Relaxed crystal structures

ZnAl4S7 (Pmn21), relaxed in r2SCAN+rVV10:
{"group": "Pmn2_1", "cell": {"a": 14.886, "b": 6.386, "c": 6.079}, "sites": [["Zn", "2a", 0, 0.2528, 0], ["Al", "4b", 0.1247, 0.3486, 0.4617], ["Al", "4b", 0.2431, 0.8255, 0.4611], ["S", "2a", 0, 0.166, 0.3577], ["S", "4b", 0.1219, 0.6708, 0.3404], ["S", "4b", 0.1299, 0.3292, 0.8344], ["S", "4b", 0.2473, 0.1646, 0.3388]]}
